Relaxed structures: TcCuF6

Biaxial strain was applied to TcCuF6 in the (0001) plane. Positive strain is tensile. The atoms and the rest of the lattice relaxed, so that the only stress is the imposed one.

TcCuF6 (R-3), relaxed in PBEsol (VASP):
{"group": "R-3", "cell": {"a": 4.971, "c": 13.859}, "sites": [["Cu", "3a", 0, 0, 0], ["F", "18f", 0.0144, 0.6521, 0.2467], ["Tc", "3b", 0, 0, 0.5]]}

TcCuF6 (R-3), -1.5% biaxial strain in the (0001) plane, relaxed in r2SCAN (VASP):
{"group": "R-3", "cell": {"a": 4.844, "c": 14.083}, "sites": [["Cu", "3a", 0, 0, 0], ["F", "18f", 0.0047, 0.6832, 0.58], ["Tc", "3b", 0, 0, 0.5]]}

TcCuF6 (R-3), -1.5% biaxial strain in the (0001) plane, relaxed in PBEsol (VASP):
{"group": "R-3", "cell": {"a": 4.896, "c": 14.021}, "sites": [["Cu", "3a", 0, 0, 0], ["F", "18f", 0.0097, 0.32, 0.5798], ["Tc", "3b", 0, 0, 0.5]]}

TcCuF6 (R-3), -0.75% biaxial strain in the (0001) plane, relaxed in r2SCAN (VASP):
{"group": "R-3", "cell": {"a": 4.881, "c": 13.993}, "sites": [["Cu", "3a", 0, 0, 0], ["F", "18f", 0.0067, 0.3209, 0.5801], ["Tc", "3b", 0, 0, 0.5]]}

TcCuF6 (R-3), -0.75% biaxial strain in the (0001) plane, relaxed in PBEsol (VASP):
{"group": "R-3", "cell": {"a": 4.934, "c": 13.938}, "sites": [["Cu", "3a", 0, 0, 0], ["F", "18f", 0.012, 0.6926, 0.5799], ["Tc", "3b", 0, 0, 0.5]]}

TcCuF6 (R-3), +0.75% biaxial strain in the (0001) plane, relaxed in r2SCAN (VASP):
{"group": "R-3", "cell": {"a": 4.955, "c": 13.827}, "sites": [["Cu", "3a", 0, 0, 0], ["F", "18f", 0.0111, 0.3199, 0.5804], ["Tc", "3b", 0, 0, 0.5]]}

TcCuF6 (R-3), +0.75% biaxial strain in the (0001) plane, relaxed in PBEsol (VASP):
{"group": "R-3", "cell": {"a": 5.008, "c": 13.781}, "sites": [["Cu", "3a", 0, 0, 0], ["F", "18f", 0.015, 0.3653, 0.2469], ["Tc", "3b", 0, 0, 0.5]]}

TcCuF6 (R-3), +1.5% biaxial strain in the (0001) plane, relaxed in r2SCAN (VASP):
{"group": "R-3", "cell": {"a": 4.992, "c": 13.75}, "sites": [["Cu", "3a", 0, 0, 0], ["F", "18f", 0.0135, 0.3194, 0.5805], ["Tc", "3b", 0, 0, 0.5]]}

TcCuF6 (R-3), +1.5% biaxial strain in the (0001) plane, relaxed in PBEsol (VASP):
{"group": "R-3", "cell": {"a": 5.045, "c": 13.708}, "sites": [["Cu", "3a", 0, 0, 0], ["F", "18f", 0.0155, 0.3686, 0.247], ["Tc", "3b", 0, 0, 0.5]]}

TcCuF6 (R-3), +1.5% biaxial strain in the (0001) plane, other dimensions held, relaxed in r2SCAN (VASP):
{"group": "R-3", "cell": {"a": 4.992, "c": 13.908}, "sites": [["Cu", "3a", 0, 0, 0], ["F", "18f", 0.0136, 0.3629, 0.2467], ["Tc", "3b", 0, 0, 0.5]]}

TcCuF6 (R-3), +1.5% biaxial strain in the (0001) plane, other dimensions held, relaxed in PBEsol (VASP):
{"group": "R-3", "cell": {"a": 5.045, "c": 13.859}, "sites": [["Cu", "3a", 0, 0, 0], ["F", "18f", 0.015, 0.3706, 0.2466], ["Tc", "3b", 0, 0, 0.5]]}
